Relaxed point defects in CoCu3Al4 (P4/mmm)

Each is one defect in a periodic cell, named by the atoms that it adds and removes. Nearby atoms may have rearranged, and its site needn't be the most stable one. Unless it was free, the lattice is the bulk crystal's, which may come from another functional.

One Co vacancy (Al64Co15Cu48, net moment 1.8 μB), relaxed in r2SCAN:
127
Lattice="5.8299 5.8299 0 11.6598 0 0 23.3197 0 -23.5811" pbc="T T T"
Al 24.738 1.418 -22.264
Al 33.561 1.418 -22.264
Al 27.731 4.412 -22.264
Al 30.568 4.412 -22.264
Al 27.696 1.453 -22.232
Al 30.603 1.453 -22.232
Al 33.526 4.377 -22.232
Al 36.433 4.377 -22.232
Cu 26.212 0 -20.721
Cu 29.15 0 -20.676
Cu 32.087 0 -20.721
Cu 26.235 2.915 -20.745
Cu 29.15 2.938 -20.721
Cu 32.065 2.915 -20.745
Cu 34.979 2.892 -20.721
Cu 23.32 0 -20.628
Al 21.842 1.478 -19.198
Al 24.797 1.478 -19.198
Al 27.679 1.47 -19.225
Al 30.62 1.47 -19.225
Al 24.79 4.36 -19.225
Al 27.672 4.352 -19.198
Al 30.627 4.352 -19.198
Al 33.509 4.36 -19.225
Cu 20.392 0 -17.682
Cu 23.32 0 -17.731
Cu 26.248 0 -17.682
Cu 29.15 0 -17.734
Cu 20.405 2.915 -17.661
Cu 23.32 2.928 -17.682
Cu 26.235 2.915 -17.661
Cu 29.15 2.902 -17.682
Al 18.936 1.446 -16.166
Al 21.87 1.45 -16.175
Al 24.769 1.45 -16.175
Al 27.704 1.446 -16.166
Al 21.874 4.384 -16.166
Al 24.766 4.384 -16.166
Al 27.7 4.38 -16.175
Al 30.599 4.38 -16.175
Cu 14.572 0 -14.68
Cu 20.407 0 -14.68
Cu 23.32 0 -14.66
Cu 17.49 2.917 -14.68
Cu 20.405 2.915 -14.694
Cu 23.32 2.912 -14.68
Cu 26.235 2.915 -14.694
Cu 17.49 0 -14.647
Al 16.03 1.459 -13.141
Al 18.949 1.459 -13.141
Al 21.861 1.459 -13.142
Al 24.779 1.459 -13.142
Al 18.949 4.371 -13.142
Al 21.86 4.371 -13.141
Al 24.779 4.371 -13.141
Al 27.69 4.371 -13.142
Co 11.66 0 -11.791
Co 14.574 0 -11.791
Co 17.49 0 -11.791
Co 20.406 0 -11.791
Co 14.575 2.915 -11.791
Co 17.49 2.916 -11.791
Co 20.405 2.915 -11.791
Co 23.32 2.914 -11.791
Al 13.119 1.459 -10.439
Al 16.03 1.459 -10.44
Al 18.949 1.459 -10.44
Al 21.861 1.459 -10.439
Al 16.031 4.371 -10.439
Al 18.949 4.371 -10.439
Al 21.86 4.371 -10.44
Al 24.779 4.371 -10.44
Cu 11.66 0 -8.921
Cu 14.572 0 -8.901
Cu 17.49 0 -8.934
Cu 20.407 0 -8.901
Cu 14.575 2.915 -8.887
Cu 17.49 2.917 -8.901
Cu 20.405 2.915 -8.887
Cu 23.32 2.912 -8.901
Al 10.21 1.45 -7.406
Al 13.109 1.45 -7.406
Al 16.044 1.446 -7.415
Al 18.936 1.446 -7.415
Al 13.106 4.384 -7.415
Al 16.04 4.38 -7.406
Al 18.939 4.38 -7.406
Al 21.874 4.384 -7.415
Cu 8.732 0 -5.899
Cu 11.66 0 -5.85
Cu 14.588 0 -5.899
Cu 11.66 2.928 -5.899
Cu 14.575 2.915 -5.92
Cu 17.49 2.902 -5.899
Cu 20.405 2.915 -5.92
Cu 5.83 0 -5.847
Al 7.3 1.47 -4.356
Al 10.182 1.478 -4.383
Al 13.138 1.478 -4.383
Al 16.019 1.47 -4.356
Al 10.189 4.36 -4.356
Al 13.13 4.36 -4.356
Al 16.012 4.352 -4.383
Al 18.967 4.352 -4.383
Cu 11.66 0 -2.953
Cu 2.892 0 -2.86
Cu 5.83 0 -2.905
Cu 8.768 0 -2.86
Cu 5.83 2.938 -2.86
Cu 11.66 2.892 -2.86
Cu 8.745 2.915 -2.836
Cu 14.575 2.915 -2.836
Al 10.242 1.418 -1.317
Al 13.078 1.418 -1.317
Al 4.377 1.453 -1.349
Al 7.283 1.453 -1.349
Al 7.248 4.412 -1.317
Al 10.207 4.377 -1.349
Al 13.113 4.377 -1.349
Al 16.071 4.412 -1.317
Co 2.933 0 0
Co 5.83 0 0
Co 8.727 0 0
Co 2.915 2.915 0
Co 5.83 2.897 0
Co 8.745 2.915 0
Co 11.66 2.933 0

One Cu vacancy (Al64Co16Cu47), relaxed in r2SCAN:
127
Lattice="5.8299 5.8299 0 11.6598 0 0 23.3197 0 -23.5811" pbc="T T T"
Co 26.235 0 -23.57
Co 29.15 0 -23.55
Co 32.064 0 -23.57
Co 26.235 2.915 -23.577
Co 29.15 2.915 -23.57
Co 32.065 2.915 -23.577
Co 34.979 2.915 -23.57
Co 23.32 0 -23.55
Al 24.784 1.465 -22.213
Al 27.683 1.467 -22.213
Al 30.616 1.467 -22.213
Al 33.515 1.465 -22.213
Al 27.685 4.365 -22.213
Al 30.614 4.365 -22.213
Al 33.513 4.363 -22.213
Al 36.446 4.363 -22.213
Cu 23.32 0 -20.678
Cu 26.224 0 -20.675
Cu 29.15 0 -20.71
Cu 32.075 0 -20.675
Cu 29.15 2.926 -20.675
Cu 34.979 2.904 -20.675
Cu 26.235 2.915 -20.636
Cu 32.065 2.915 -20.636
Al 27.696 1.453 -19.205
Al 30.603 1.453 -19.205
Al 24.773 4.376 -19.205
Al 33.526 4.376 -19.205
Al 21.901 1.419 -19.144
Al 24.738 1.419 -19.144
Al 27.731 4.411 -19.144
Al 30.568 4.411 -19.144
Cu 17.49 0 -17.687
Cu 20.397 0 -17.686
Cu 26.242 0 -17.686
Cu 20.405 2.915 -17.685
Cu 23.32 2.922 -17.686
Cu 26.235 2.915 -17.685
Cu 29.15 2.908 -17.686
Al 21.902 1.418 -16.228
Al 24.738 1.418 -16.228
Al 18.943 1.453 -16.166
Al 27.697 1.453 -16.166
Al 21.867 4.377 -16.166
Al 24.773 4.377 -16.166
Al 27.732 4.412 -16.228
Al 30.568 4.412 -16.228
Cu 14.564 0 -14.696
Cu 17.49 0 -14.66
Cu 20.415 0 -14.696
Cu 23.32 0 -14.694
Cu 17.49 2.926 -14.696
Cu 20.405 2.915 -14.737
Cu 23.32 2.904 -14.696
Cu 26.235 2.915 -14.737
Al 16.023 1.467 -13.159
Al 18.957 1.467 -13.159
Al 21.855 1.465 -13.159
Al 24.784 1.465 -13.159
Al 18.954 4.365 -13.159
Al 21.853 4.363 -13.159
Al 24.786 4.363 -13.159
Al 27.685 4.365 -13.159
Co 14.575 0 -11.802
Co 17.49 0 -11.821
Co 20.404 0 -11.802
Co 23.32 0 -11.821
Co 17.49 2.915 -11.802
Co 20.405 2.915 -11.794
Co 23.32 2.915 -11.802
Co 26.235 2.915 -11.794
Al 13.114 1.454 -10.454
Al 16.035 1.454 -10.454
Al 18.944 1.454 -10.454
Al 21.865 1.454 -10.454
Al 16.035 4.376 -10.454
Al 18.944 4.376 -10.454
Al 21.865 4.376 -10.454
Al 24.774 4.376 -10.454
Cu 11.66 0 -8.909
Cu 14.575 0 -8.916
Cu 17.49 0 -8.912
Cu 20.404 0 -8.916
Cu 14.575 2.915 -8.919
Cu 17.49 2.914 -8.916
Cu 20.405 2.915 -8.919
Cu 23.32 2.915 -8.916
Al 10.201 1.459 -7.419
Al 13.118 1.459 -7.419
Al 16.032 1.458 -7.418
Al 18.947 1.458 -7.418
Al 13.118 4.372 -7.418
Al 16.031 4.371 -7.419
Al 18.948 4.371 -7.419
Al 21.862 4.372 -7.418
Cu 5.83 0 -5.895
Cu 8.744 0 -5.895
Cu 11.66 0 -5.895
Cu 14.575 0 -5.895
Cu 8.745 2.915 -5.895
Cu 11.66 2.916 -5.895
Cu 14.575 2.915 -5.895
Cu 17.49 2.914 -5.895
Al 7.288 1.458 -4.372
Al 10.201 1.459 -4.371
Al 13.118 1.459 -4.371
Al 16.032 1.458 -4.372
Al 10.202 4.372 -4.372
Al 13.118 4.372 -4.372
Al 16.031 4.371 -4.371
Al 18.948 4.371 -4.371
Cu 2.915 0 -2.875
Cu 5.83 0 -2.879
Cu 8.744 0 -2.875
Cu 11.66 0 -2.882
Cu 5.83 2.915 -2.875
Cu 8.745 2.915 -2.871
Cu 11.66 2.915 -2.875
Cu 14.575 2.915 -2.871
Al 4.376 1.454 -1.336
Al 7.284 1.454 -1.336
Al 10.206 1.454 -1.336
Al 13.114 1.454 -1.336
Al 7.284 4.376 -1.336
Al 10.205 4.376 -1.336
Al 13.114 4.376 -1.336
Al 16.035 4.376 -1.336

One Al vacancy (Al63Co16Cu48, net moment 0.1 μB), relaxed in r2SCAN:
127
Lattice="5.8299 5.8299 0 11.6598 0 0 23.3197 0 -23.5811" pbc="T T T"
Co 23.313 0.004 -23.551
Co 26.232 0.002 -23.559
Co 29.146 0.007 -23.56
Co 32.058 0.007 -23.564
Co 26.231 2.922 -23.551
Co 32.058 2.919 -23.56
Co 29.144 2.92 -23.539
Co 34.975 2.92 -23.538
Al 24.781 1.454 -22.182
Al 27.684 1.457 -22.191
Al 30.61 1.455 -22.193
Al 33.506 1.455 -22.193
Al 27.677 4.388 -22.182
Al 30.608 4.381 -22.191
Al 33.515 4.38 -22.194
Al 36.44 4.389 -22.193
Cu 23.327 0.038 -20.667
Cu 26.197 2.908 -20.667
Cu 29.146 2.918 -20.68
Cu 34.985 2.91 -20.691
Cu 32.069 5.826 -20.661
Cu 20.391 0.014 -20.605
Cu 32.073 2.913 -20.642
Cu 34.982 5.822 -20.642
Al 27.633 1.468 -19.196
Al 30.595 1.47 -19.187
Al 33.552 4.342 -19.153
Al 27.689 4.376 -19.218
Al 30.597 4.432 -19.196
Al 21.986 1.519 -19.114
Cu 24.746 1.489 -19.096
Al 24.715 4.249 -19.114
Cu 29.133 0.008 -17.697
Cu 26.272 2.945 -17.657
Cu 29.129 2.936 -17.699
Cu 32.057 2.931 -17.697
Cu 26.239 5.826 -17.702
Cu 29.12 5.793 -17.657
Cu 32.078 5.817 -17.657
Al 24.714 1.52 -16.316
Al 18.936 1.469 -16.181
Al 21.884 1.503 -16.222
Al 27.699 1.47 -16.163
Al 21.898 4.337 -16.21
Al 24.732 4.351 -16.222
Al 30.595 4.366 -16.163
Al 27.693 4.372 -16.138
Cu 17.496 0.009 -14.685
Cu 20.387 0.018 -14.72
Cu 23.331 0.035 -14.71
Cu 26.214 0.021 -14.745
Cu 20.396 2.909 -14.685
Cu 23.326 2.909 -14.7
Cu 26.2 2.904 -14.71
Cu 17.502 2.903 -14.646
Al 16.017 1.455 -13.158
Al 21.851 1.456 -13.157
Al 24.779 1.456 -13.157
Al 18.95 4.388 -13.158
Al 21.849 4.386 -13.165
Al 24.779 4.384 -13.157
Al 27.68 4.384 -13.167
Al 18.951 1.454 -13.14
Co 14.57 0.005 -11.79
Co 17.483 0.004 -11.793
Co 20.402 0.003 -11.788
Co 23.314 0.005 -11.799
Co 17.484 2.921 -11.81
Co 20.401 2.922 -11.793
Co 23.314 2.921 -11.818
Co 26.23 2.921 -11.799
Al 13.109 1.466 -10.451
Al 21.861 1.465 -10.45
Al 16.03 4.375 -10.452
Al 21.86 4.375 -10.452
Al 24.77 4.374 -10.45
Al 16.029 1.465 -10.449
Al 18.94 1.465 -10.444
Al 18.94 4.376 -10.449
Cu 11.655 0.006 -8.908
Cu 14.57 0.005 -8.91
Cu 17.483 0.002 -8.908
Cu 20.402 0.003 -8.91
Cu 14.569 2.92 -8.908
Cu 17.483 2.922 -8.908
Cu 20.403 2.922 -8.908
Cu 23.315 2.92 -8.901
Al 10.197 1.462 -7.408
Al 13.114 1.462 -7.408
Al 16.027 1.463 -7.411
Al 18.942 1.463 -7.415
Al 13.113 4.378 -7.408
Al 16.028 4.377 -7.409
Al 18.942 4.378 -7.411
Al 21.857 4.378 -7.407
Cu 8.738 0.007 -5.885
Cu 11.656 0.003 -5.884
Cu 14.57 0.005 -5.884
Cu 17.486 0.009 -5.885
Cu 11.656 2.919 -5.884
Cu 14.572 2.919 -5.884
Cu 17.486 2.919 -5.886
Cu 20.396 2.919 -5.885
Al 7.282 1.463 -4.355
Al 10.196 1.461 -4.359
Al 13.114 1.461 -4.359
Al 16.028 1.463 -4.357
Al 10.197 4.378 -4.36
Al 13.114 4.379 -4.359
Al 16.027 4.377 -4.358
Al 18.942 4.377 -4.357
Cu 2.91 0.005 -2.857
Cu 5.824 0.004 -2.86
Cu 8.741 0.004 -2.856
Cu 11.655 0.005 -2.86
Cu 5.823 2.922 -2.859
Cu 8.741 2.921 -2.86
Cu 11.656 2.919 -2.867
Cu 14.57 2.92 -2.86
Al 4.369 1.466 -1.317
Al 7.279 1.466 -1.321
Al 10.201 1.465 -1.318
Al 13.111 1.464 -1.312
Al 7.279 4.376 -1.317
Al 10.201 4.374 -1.318
Al 13.11 4.374 -1.318
Al 16.029 4.375 -1.314
